Relaxed structures from a DFT study of the aqueous equilibrium [Pb(H2PO4)(H2O)4]⁺ ⇌ [Pb(HPO4)(H2O)3] + H2O + H⁺; ligand, in any protonation state: phosphate

They can include metastable forms and fragments. Learned potentials proposed many of the starting structures.

A dissolved species (10 H, 8 O, 1 P and 1 Pb atoms, charge +1, singlet), relaxed in B3LYP-D4 in a continuum of water:
20
pbc="F F F"
Pb -1.12 0.987 -1.121
O 2.265 0.297 0.857
P 1.152 -0.68 1.042
O -0.258 -0.218 0.76
O 1.335 -1.967 0.084
O 1.258 -1.237 2.535
O -1.628 2.472 0.976
O -3.033 -0.562 -0.176
O -0.07 -1.139 -2.254
O 1.251 2.061 -0.955
H 1.753 1.485 -0.322
H -3.464 -1.095 -0.865
H -1.095 2.11 1.704
H 0.509 -1.561 -1.586
H -1.305 3.381 0.86
H 1.718 1.982 -1.802
H -2.579 -1.207 0.392
H 0.518 -0.902 -2.989
H 0.56 -1.867 2.786
H 2.232 -2.342 0.074

A dissolved species (8 H, 7 O, 1 P and 1 Pb atoms, charge +1, singlet), relaxed in B3LYP-D4 in a continuum of water:
17
pbc="F F F"
Pb -1.719 -1.095 1.023
O -0.717 1.059 0.812
P 0.594 1.295 0.089
O 0.159 1.406 -1.456
O 1.663 0.27 0.292
O 1.203 2.714 0.481
O 0.204 -2.05 -0.276
O 0.385 -1.109 2.572
O -2.221 -0.349 -1.418
H 0.894 1.465 -2.09
H 0.586 3.463 0.396
H 0.908 -1.361 -0.21
H -0.008 -2.118 -1.221
H 1.07 -0.701 2.002
H 0.703 -2.009 2.747
H -1.471 0.212 -1.698
H -2.233 -1.092 -2.043

A dissolved species (6 H, 6 O, 1 P and 1 Pb atoms, charge +1, singlet), relaxed in B3LYP-D4 in a continuum of water:
14
pbc="F F F"
Pb 0.144 0.706 -2.359
O -0.691 1.415 -0.293
P -0.563 0.735 1.065
O 0.138 -0.592 1.007
O 0.095 1.749 2.102
O -1.984 0.627 1.776
O 2.019 -0.113 -0.95
O -0.762 -1.486 -1.551
H 0.925 2.152 1.793
H -2.527 -0.12 1.471
H 2.46 -0.882 -1.349
H 1.552 -0.449 -0.145
H -0.497 -1.501 -0.603
H -0.311 -2.241 -1.964

A dissolved species (10 H, 8 O, 1 P and 1 Pb atoms, charge +1, singlet), relaxed in B3LYP-D4 in a continuum of water:
20
pbc="F F F"
Pb -1.049 0.909 -1.22
O 2.275 0.219 0.838
P 1.157 -0.755 1.005
O -0.245 -0.295 0.685
O 1.36 -2.05 0.062
O 1.228 -1.301 2.504
O -1.591 2.42 0.849
O -3.07 -0.452 -0.221
O 0.022 -1.226 -2.315
O 1.354 1.933 -1.07
H 1.302 2.841 -0.732
H -3.518 -1.003 -0.883
H -1.044 2.091 1.581
H 0.582 -1.648 -1.631
H -1.31 3.342 0.723
H 1.804 1.41 -0.357
H -2.675 -1.083 0.404
H 0.63 -0.99 -3.035
H 0.53 -1.935 2.743
H 2.259 -2.424 0.071

A dissolved species (10 H, 8 O, 1 P and 1 Pb atoms, charge +1, singlet), relaxed in B3LYP-D4 in a continuum of water:
20
pbc="F F F"
Pb 1.038 -0.687 1.44
O 0.579 0.662 -0.495
P -0.765 0.698 -1.187
O -0.739 -0.595 -2.146
O -1.975 0.71 -0.309
O -0.865 1.96 -2.157
O 0.983 -2.411 -0.609
O -1.426 -1.584 1.244
O -0.599 1.174 2.236
O 2.691 1.399 1.531
H 3.628 1.146 1.498
H -1.103 0.897 3.018
H -1.448 -2.384 0.695
H 0.43 -1.964 -1.281
H -0.124 2.06 -2.781
H 1.856 -2.502 -1.023
H 2.539 1.899 0.712
H -1.254 1.201 1.506
H -1.866 -0.888 0.705
H -1.579 -0.79 -2.597

A dissolved species (12 H, 9 O, 1 P and 1 Pb atoms, charge +1, singlet), relaxed in B3LYP-D4 in a continuum of water:
23
pbc="F F F"
Pb 0.768 1.403 -0.26
O 0.074 -0.615 0.828
P -0.75 -1.694 0.165
O -0.413 -2.038 -1.251
O -0.687 -3.045 1.01
O -2.264 -1.161 0.3
O -1.873 1.723 0.249
O -0.621 0.505 -2.504
O 2.945 0.719 1.069
O 0.458 2.291 2.208
O 2.078 -0.642 -1.5
H 1.335 -1.28 -1.564
H 0.766 1.635 2.855
H -0.667 -0.444 -2.256
H 3.564 1.457 1.189
H -2.323 2.169 -0.485
H -0.504 2.332 2.335
H 2.292 -0.412 -2.418
H 3.391 0.113 0.454
H -1.538 0.817 -2.462
H -2.223 0.81 0.24
H -0.877 -2.944 1.959
H -2.932 -1.698 -0.16

A dissolved species (10 H, 8 O, 1 P and 1 Pb atoms, charge +1, singlet), relaxed in B3LYP-D4 in a continuum of water:
20
pbc="F F F"
Pb -0.736 -1.589 -0.02
O 0.784 2.035 -0.364
P -0.37 1.737 -1.271
O -0.663 0.299 -1.607
O -0.23 2.499 -2.67
O -1.742 2.285 -0.611
O 0.891 -0.157 1.221
O 1.433 -2.048 -1.36
O -2.288 0.146 1.251
O 0.721 -3.174 1.611
H 0.111 3.408 -2.603
H -1.674 3.172 -0.218
H 1.771 -0.565 1.192
H 0.971 0.698 0.717
H 2.145 -2.365 -0.78
H 1.766 -1.215 -1.733
H -2.235 0.976 0.735
H -1.926 0.37 2.124
H 1.098 -2.661 2.344
H 0.173 -3.851 2.041

A dissolved species (10 H, 8 O, 1 P and 1 Pb atoms, charge +1, singlet), relaxed in B3LYP-D4 in a continuum of water:
20
pbc="F F F"
Pb -0.71 -1.276 -0.999
O -0.636 0.787 0.166
P 0.322 1.245 1.245
O 1.127 0.158 1.896
O -0.454 2.122 2.336
O 1.233 2.357 0.556
O -2.638 0.21 -2.05
O 1.826 -1.367 -0.326
O -0.653 -2.032 1.627
O 0.528 0.173 -2.721
H 2.073 -2.283 -0.125
H -2.731 1.005 -1.498
H -0.221 -2.897 1.706
H 0.183 0.063 -3.622
H 1.796 -0.907 0.546
H -3.503 -0.229 -2
H 1.464 -0.081 -2.774
H 0.02 -1.381 1.926
H 1.929 2.73 1.125
H -0.954 1.602 2.989

A dissolved species with 12 outer waters (36 H, 21 O, 1 P and 1 Pb atoms, charge +1, singlet), relaxed in B3LYP-D4 in a continuum of water:
59
pbc="F F F"
Pb 0.507 1.113 -0.342
O 0.139 -0.886 1.032
P -0.584 -2.122 0.53
O -0.26 -2.497 -0.897
O -0.271 -3.369 1.441
O -2.133 -1.791 0.698
O -2.231 0.999 0.163
O -0.774 -0.251 -2.506
O 2.791 1.187 1.011
O 0.244 2.576 1.922
O 2.018 -0.908 -1.494
H 1.347 -1.616 -1.367
H 0.494 1.885 2.572
H -0.822 -1.113 -2.04
H 2.989 2.15 1.028
H -2.623 1.157 -0.728
H -0.716 2.767 2.071
H 1.971 -0.667 -2.444
H 3.524 0.719 0.542
H -1.669 0.146 -2.54
H -2.362 0.047 0.354
H -0.391 -3.237 2.445
H -2.782 -2.459 0.292
O -2.889 1.505 -2.429
H -3.742 1.692 -2.848
H -2.325 2.315 -2.544
O -2.452 2.93 2.038
H -2.882 2.61 2.845
H -2.525 2.187 1.388
O 1.4 0.18 -3.985
H 1.433 -0.089 -4.915
H 0.487 -0.021 -3.657
O -1.17 3.6 -2.556
H -1.198 4.06 -1.702
H -0.241 3.275 -2.636
O -1.871 -4.233 -2.218
H -1.228 -3.608 -1.795
H -2.01 -3.889 -3.113
O 1.394 2.597 -2.713
H 2.162 3.169 -2.861
H 1.508 1.819 -3.309
O -3.744 -3.532 -0.38
H -4.522 -3.119 -0.787
H -3.179 -3.838 -1.138
O 1.322 0.261 3.17
H 0.786 -0.261 2.525
H 2.071 0.553 2.604
O -0.556 -3.035 3.991
H 0.263 -2.626 4.381
H -0.679 -3.873 4.462
O 1.641 -1.763 4.954
H 1.643 -0.994 4.327
H 2.457 -2.25 4.761
O 2.519 3.936 1.162
H 1.65 3.63 1.512
H 2.926 4.431 1.888
O 4.448 -0.509 -0.333
H 5.061 -0.174 -1.005
H 3.635 -0.771 -0.83

A dissolved species with 12 outer waters (34 H, 20 O, 1 P and 1 Pb atoms, charge +1, singlet), relaxed in B3LYP-D4 in a continuum of water:
56
pbc="F F F"
Pb -0.979 0.144 -1.624
O 1.887 0.644 1.372
P 1.192 -0.658 1.064
O -0.182 -0.542 0.447
O 2.07 -1.515 0.038
O 1.088 -1.511 2.391
O -2.311 1.83 -0.259
O -2.824 -1.31 -0.734
O 0.329 -2.272 -2.002
O 1.174 1.887 -1.119
H 1.474 1.62 -0.223
H -3.635 -1.235 -1.304
H -2.368 1.595 0.703
H 1.087 -2.155 -1.391
H -1.768 2.657 -0.277
H 1.815 1.444 -1.715
H -2.505 -2.251 -0.756
H 0.71 -2.488 -2.867
H 0.333 -2.185 2.365
H 3.016 -1.75 0.351
O 4.646 0.682 1.359
H 4.876 1.045 0.471
H 3.662 0.738 1.4
O -1.57 -3.71 -0.559
H -0.824 -3.348 -1.085
H -1.298 -3.602 0.378
O -2.186 1.352 2.433
H -2.783 1.886 2.977
H -1.296 1.797 2.489
O 2.997 0.118 -2.214
H 2.713 -0.528 -1.537
H 2.989 -0.359 -3.057
O -0.472 3.836 -0.197
H -0.496 4.747 -0.525
H 0.204 3.36 -0.729
O 0.194 2.623 2.311
H 0.012 3.159 1.512
H 0.833 1.936 2.009
O -2.967 -1.285 2.051
H -2.639 -0.39 2.292
H -3.029 -1.25 1.07
O 4.468 -1.962 0.872
H 4.684 -1.008 1.071
H 5.07 -2.224 0.159
O -4.737 1.859 -1.562
H -3.867 1.907 -1.096
H -4.666 2.487 -2.297
O -5.021 -0.778 -2.201
H -4.902 -0.907 -3.155
H -4.961 0.202 -2.061
O -0.99 -3.095 2.175
H -1.15 -3.751 2.87
H -1.747 -2.443 2.223
O 5.188 1.493 -1.24
H 4.431 1.027 -1.665
H 5.029 2.435 -1.407

A dissolved species with 12 outer waters (38 H, 22 O, 1 P and 1 Pb atoms, charge +1, singlet), relaxed in B3LYP-D4 in a continuum of water:
62
pbc="F F F"
Pb -0.512 -0.041 0.298
O 1.876 -0.152 -0.165
P 2.919 0.935 0.06
O 3.16 1.29 1.5
O 2.484 2.232 -0.764
O 4.291 0.514 -0.605
O 0.47 -1.687 2.227
O -0.498 -0.518 -2.321
O -3.418 -0.138 -0.196
O -0.101 2.362 -0.901
O 0.36 1.731 2.214
O -0.923 -2.789 0.149
H 1.48 2.365 -0.786
H 4.219 0.225 -1.567
H -0.233 -1.714 2.913
H 1.28 -1.327 2.667
H -1.329 -1.03 -2.49
H 0.275 -1.107 -2.478
H -3.572 0.753 0.201
H -3.504 -0.8 0.524
H -0.357 2.416 -1.849
H -0.606 3.018 -0.369
H 0.088 1.357 3.091
H 1.337 1.685 2.167
H -0.568 -3.269 -0.642
H -0.242 -2.858 0.844
O -0.563 0.708 4.544
H -1.088 -0.096 4.325
H -1.188 1.315 4.968
O 2.542 2.059 -3.613
H 2.627 2.255 -2.658
H 1.57 1.965 -3.737
O 3.952 -0.194 -3.153
H 4.737 -0.268 -3.718
H 3.444 0.597 -3.48
O 1.916 -1.877 -2.236
H 1.962 -1.33 -1.412
H 2.631 -1.502 -2.789
O -3.739 2.382 0.843
H -2.882 2.839 1.021
H -4.209 2.391 1.69
O 2.743 -0.656 3.342
H 2.541 -0.204 4.175
H 2.938 0.071 2.696
O 0.174 -3.971 -2.047
H 0.617 -4.811 -1.853
H 0.901 -3.318 -2.184
O -1.292 3.6 1.184
H -1.196 4.501 1.529
H -0.647 3.035 1.681
O -2.968 -1.605 -2.454
H -3.504 -1.337 -3.214
H -3.253 -1.02 -1.712
O -0.241 1.84 -3.57
H -0.401 0.915 -3.245
H -0.879 1.997 -4.281
O -3.188 -2.265 1.572
H -2.457 -2.617 1.007
H -3.86 -2.962 1.607
O -1.797 -1.656 3.845
H -1.931 -2.34 4.518
H -2.39 -1.894 3.089

A dissolved species (7 H, 7 O, 1 P and 1 Pb atoms, singlet), relaxed in B3LYP-D4 in a continuum of water:
16
pbc="F F F"
Pb 0.912 -1.357 -1.396
O -1.184 -0.817 -0.579
P -1.358 0.403 0.366
O -0.377 0.287 1.532
O -2.871 0.321 0.944
O -1.295 1.707 -0.4
O 0.76 -2.233 1.1
O 1.966 0.34 0.165
O 0.332 0.947 -2.461
H 1.218 0.494 0.805
H 1.63 -2.29 1.526
H -0.252 1.364 -1.769
H 2.098 1.187 -0.29
H -3.024 -0.455 1.508
H 1.109 1.524 -2.529
H 0.336 -1.424 1.479

A dissolved species (9 H, 8 O, 1 P and 1 Pb atoms, singlet), relaxed in B3LYP-D4 in a continuum of water:
19
pbc="F F F"
Pb 0.12 1.63 0.617
O -1.259 -0.12 -0.045
P -0.687 -1.546 -0.251
O -1.961 -2.526 -0.477
O 0.115 -1.641 -1.532
O 0.053 -1.99 1.01
O 2.007 -0.1 1.069
O -1.227 2.728 -1.507
O 0.961 0.921 -1.77
O -0.498 0.087 2.794
H 0.197 0.127 3.469
H 2.588 -0.178 0.296
H -1.077 3.682 -1.599
H 1.924 0.977 -1.873
H 1.468 -0.935 1.079
H -0.349 -0.768 2.321
H -2.524 -2.609 0.311
H -0.588 2.313 -2.115
H 0.736 -0.052 -1.797

A dissolved species (5 H, 6 O, 1 P and 1 Pb atoms, singlet), relaxed in B3LYP-D4 in a continuum of water:
13
pbc="F F F"
Pb 1.452 -1.202 -1.445
O -0.761 -1.025 -0.866
P -1.296 0.002 0.175
O -0.737 -0.311 1.555
O -2.908 -0.182 0.206
O -1.08 1.425 -0.303
O 1.73 -1.03 1.006
O 1.263 1.263 -1.501
H 2.359 -0.333 1.255
H 0.388 1.466 -1.038
H -3.19 -1.033 0.581
H 1.956 1.691 -0.972
H 0.826 -0.732 1.348

A dissolved species (3 H, 5 O, 1 P and 1 Pb atoms, singlet), relaxed in B3LYP-D4 in a continuum of water:
10
pbc="F F F"
Pb -0.852 0.887 2.011
O 1.246 0.335 1.002
P 0.895 0.896 -0.401
O -0.398 1.715 -0.19
O 0.335 -0.38 -1.272
O 2.015 1.55 -1.14
O -1.66 -1.038 0.615
H 1.034 -0.992 -1.558
H -1.045 -1.088 -0.15
H -1.569 -1.885 1.083

A dissolved species (5 H, 6 O, 1 P and 1 Pb atoms, singlet), relaxed in B3LYP-D4 in a continuum of water:
13
pbc="F F F"
Pb 0.943 0.2 1.664
O 1.305 -0.047 -0.654
P 0.824 -1.514 -0.836
O 1.555 -2.288 -1.889
O 0.73 -2.109 0.571
O -0.766 -1.397 -1.266
O -1.462 0.25 0.895
O 0.764 2.641 0.783
H -2.045 -0.201 1.528
H 0.301 2.651 -0.071
H -0.894 -1.078 -2.175
H 0.223 3.2 1.366
H -1.478 -0.307 0.083

A dissolved species (9 H, 8 O, 1 P and 1 Pb atoms, singlet), relaxed in B3LYP-D4 in a continuum of water:
19
pbc="F F F"
Pb 0.559 -1.426 1.157
O -0.481 0.582 0.339
P -0.189 1.206 -1.056
O -0.644 0.264 -2.158
O -1.07 2.568 -1.133
O 1.25 1.675 -1.15
O 0.103 -2.12 -1.263
O 2.56 -0.24 0.142
O -2.212 -1.293 1.221
O 0.632 0.746 2.797
H -0.237 -1.279 -1.696
H 0.236 1.171 2.006
H 3.014 -0.811 -0.498
H -1.981 -0.455 0.763
H -2.586 -1.863 0.531
H -2.026 2.403 -1.175
H 2.175 0.519 -0.394
H -0.636 -2.748 -1.285
H 1.533 1.102 2.854

A dissolved species (11 H, 9 O, 1 P and 1 Pb atoms, singlet), relaxed in B3LYP-D4 in a continuum of water:
22
pbc="F F F"
Pb 0.349 0.799 -1.131
O -0.201 0.412 1.098
P -0.876 -0.858 1.658
O 0.411 -1.892 1.7
O -1.403 -0.692 3.056
O -1.869 -1.44 0.651
O 2.481 1.856 0.149
O -2.334 0.65 -1.07
O -0.412 3.232 -0.461
O 2.301 -0.934 -0.098
O -0.422 -1.836 -1.607
H 0.174 -2.801 1.944
H 3.072 2.337 -0.451
H 2.87 0.963 0.228
H -2.356 -0.13 -0.457
H -2.681 0.321 -1.913
H -1.372 3.23 -0.312
H -0.03 3.469 0.399
H 2.609 -1.597 -0.734
H 1.73 -1.42 0.538
H -1.024 -1.846 -0.816
H -1.016 -1.821 -2.373

A dissolved species (7 H, 7 O, 1 P and 1 Pb atoms, singlet), relaxed in B3LYP-D4 in a continuum of water:
16
pbc="F F F"
Pb 1.617 -1.218 -0.074
O -0.6 -0.682 -0.564
P -1.195 0.747 -0.418
O -1.125 1.219 1.024
O -0.576 1.688 -1.437
O -2.784 0.608 -0.724
O -0.127 -2.507 1.492
O 1.23 0.342 1.798
O 1.992 0.984 -1.358
H 0.326 0.756 1.608
H -2.978 0.394 -1.652
H -0.203 -3.454 1.297
H -0.834 -2.079 0.97
H 1.867 1.074 1.778
H 2.331 0.793 -2.247
H 1.06 1.337 -1.491

A dissolved species (9 H, 8 O, 1 P and 1 Pb atoms, singlet), relaxed in B3LYP-D4 in a continuum of water:
19
pbc="F F F"
Pb 0.402 1.18 -1.159
O 0.009 0.735 1.087
P -0.715 -0.516 1.634
O 0.464 -1.655 1.423
O -1.045 -0.431 3.096
O -1.876 -0.915 0.722
O 2.243 2.585 0.174
O -2.3 1.449 -0.715
O 2.083 -0.702 -0.62
O -0.795 -1.109 -1.728
H 0.173 -2.561 1.613
H 3.108 2.586 -0.267
H 2.394 2.123 1.015
H -2.355 0.611 -0.193
H -2.796 1.271 -1.529
H 1.61 -1.206 0.083
H 2.163 -1.318 -1.366
H -1.295 -1.192 -0.869
H -1.471 -0.936 -2.401

A dissolved species with 12 outer waters (31 H, 19 O, 1 P and 1 Pb atoms, singlet), relaxed in B3LYP-D4 in a continuum of water:
52
pbc="F F F"
Pb 1.155 -1.681 -2.076
O -0.976 -1.501 -1.107
P -1.573 -0.221 -0.465
O -0.593 0.341 0.572
O -2.923 -0.642 0.27
O -1.958 0.791 -1.534
O 1.46 -3.411 -0.226
O 1.885 -0.11 -0.314
O 0.356 0.724 -3.031
H 1.018 0.064 0.154
H 1.699 -3.056 0.675
H -0.503 0.873 -2.563
H 2.085 0.756 -0.754
H -2.787 -1.304 1.02
H 0.975 1.384 -2.648
H 0.557 -3.783 -0.103
O -2.146 3.447 -1.086
H -2.122 2.474 -1.284
H -1.987 3.881 -1.938
O -2.975 -0.295 -3.893
H -2.641 0.086 -3.049
H -2.17 -0.407 -4.44
O 0.22 3.411 3.136
H 1.004 3.956 3.302
H 0.191 3.294 2.153
O 3.87 -0.539 1.555
H 3.225 -0.345 0.834
H 4.657 -0.881 1.103
O -0.158 -1.001 2.86
H -0.025 -0.303 3.545
H -0.304 -0.495 2.018
O 1.958 2.347 -1.46
H 2.695 2.969 -1.551
H 1.343 2.721 -0.775
O 2.043 -2.529 2.264
H 1.263 -1.977 2.525
H 2.767 -1.879 2.121
O -2.426 -2.419 2.173
H -2.041 -3.091 1.568
H -1.645 -1.977 2.583
O 0.105 2.932 0.438
H -0.655 3.322 -0.054
H -0.154 1.975 0.511
O -1.263 -3.883 0.09
H -1.28 -3.031 -0.421
H -1.787 -4.516 -0.425
O 0.228 1.09 4.627
H 0.26 1.917 4.083
H 1.1 1.036 5.047
O -0.495 -0.535 -5.312
H -0.471 0.016 -6.108
H -0.062 0.005 -4.612

A dissolved species with 12 outer waters (33 H, 20 O, 1 P and 1 Pb atoms, singlet), relaxed in B3LYP-D4 in a continuum of water:
55
pbc="F F F"
Pb 0.522 1.773 0.418
O -0.954 0.226 -0.588
P -0.531 -1.247 -0.87
O -1.87 -2.081 -1.091
O 0.265 -1.316 -2.166
O 0.216 -1.801 0.34
O 2.22 -0.188 1.076
O -0.584 3.442 -1.356
O 1.756 1.146 -1.777
O -0.509 0.075 2.392
H 0.203 0.017 3.062
H 2.972 -0.22 0.444
H 0.208 3.744 -1.861
H 2.642 0.763 -1.559
H 1.603 -0.917 0.796
H -0.357 -0.706 1.816
H -2.367 -2.278 -0.229
H -1.073 2.85 -1.987
H 1.246 0.377 -2.115
O -3.053 -2.653 1.191
H -3.191 -1.812 1.696
H -2.282 -3.08 1.638
O 3.946 -0.299 -1.058
H 4.891 -0.204 -1.251
H 3.636 -1.132 -1.507
O -2.481 3.903 0.616
H -2.026 4.046 1.46
H -1.766 3.901 -0.059
O 1.884 -0.407 3.766
H 2.41 0.189 4.32
H 2.223 -0.309 2.843
O -0.394 -0.067 -4.484
H 0.438 0.304 -4.814
H -0.145 -0.562 -3.661
O 1.705 3.683 -2.873
H 1.841 2.754 -2.577
H 2.467 4.174 -2.529
O 2.715 -2.433 -2.139
H 2.931 -2.666 -3.054
H 1.794 -2.058 -2.174
O -1.906 1.566 -2.797
H -1.4 1.144 -3.527
H -1.664 1.01 -2.02
O -3.266 -0.263 2.58
H -3.434 0.342 1.815
H -2.299 -0.155 2.719
O -0.644 -3.662 2.109
H -0.311 -3.32 2.969
H -0.276 -3.035 1.438
O -3.372 1.261 0.306
H -3.1 2.194 0.459
H -2.554 0.827 -0.026
O 0.413 -2.657 4.511
H 0.955 -1.866 4.291
H -0.295 -2.32 5.081

A dissolved species with 12 outer waters (35 H, 21 O, 1 P and 1 Pb atoms, singlet), relaxed in B3LYP-D4 in a continuum of water:
58
pbc="F F F"
Pb 0.543 1.779 0.413
O -0.426 -0.345 0.314
P -0.068 -1.559 -0.577
O -1.092 -2.719 -0.188
O -0.308 -1.24 -2.048
O 1.36 -2.023 -0.285
O 2.73 0.158 0.528
O -1.451 2.506 -1.238
O 1.205 1.134 -2.171
O 0.562 0.95 2.984
H 1.369 0.408 3.151
H 3.314 0.372 -0.229
H -0.967 2.932 -1.983
H 2.156 0.872 -2.201
H 2.28 -0.684 0.246
H -0.178 0.324 3.033
H -1.025 -3.002 0.782
H -1.879 1.698 -1.641
H 0.688 0.304 -2.294
O -1.623 2.657 1.929
H -2.186 3.299 1.43
H -1.379 3.089 2.762
O -2.548 0.312 -2.329
H -3.187 0.02 -1.638
H -1.779 -0.306 -2.259
O 0.164 3.351 -3.331
H 0.675 2.564 -3.019
H 0.725 4.115 -3.131
O 2.871 -0.532 3.123
H 3.644 -0.31 3.663
H 3.074 -0.233 2.203
O -3.127 4.076 0.171
H -2.91 5.01 0.03
H -2.565 3.575 -0.476
O 3.161 -2.278 -2.311
H 2.555 -2.303 -3.086
H 2.529 -2.245 -1.547
O -2.579 0.078 1.795
H -2.393 1.031 1.961
H -1.802 -0.187 1.234
O 3.823 0.315 -2.024
H 3.7 -0.656 -2.214
H 4.564 0.616 -2.57
O 1.901 -3.032 2.187
H 2.266 -2.253 2.656
H 1.747 -2.698 1.267
O -4.308 -0.37 -0.285
H -3.77 -0.157 0.518
H -5.06 0.24 -0.256
O -2.055 -1.539 3.909
H -1.439 -1.087 4.506
H -2.267 -0.876 3.201
O -0.817 -3.44 2.329
H 0.158 -3.305 2.423
H -1.233 -2.772 2.927
O 1.053 -2.236 -4.148
H 0.513 -1.878 -3.395
H 1.088 -1.517 -4.796
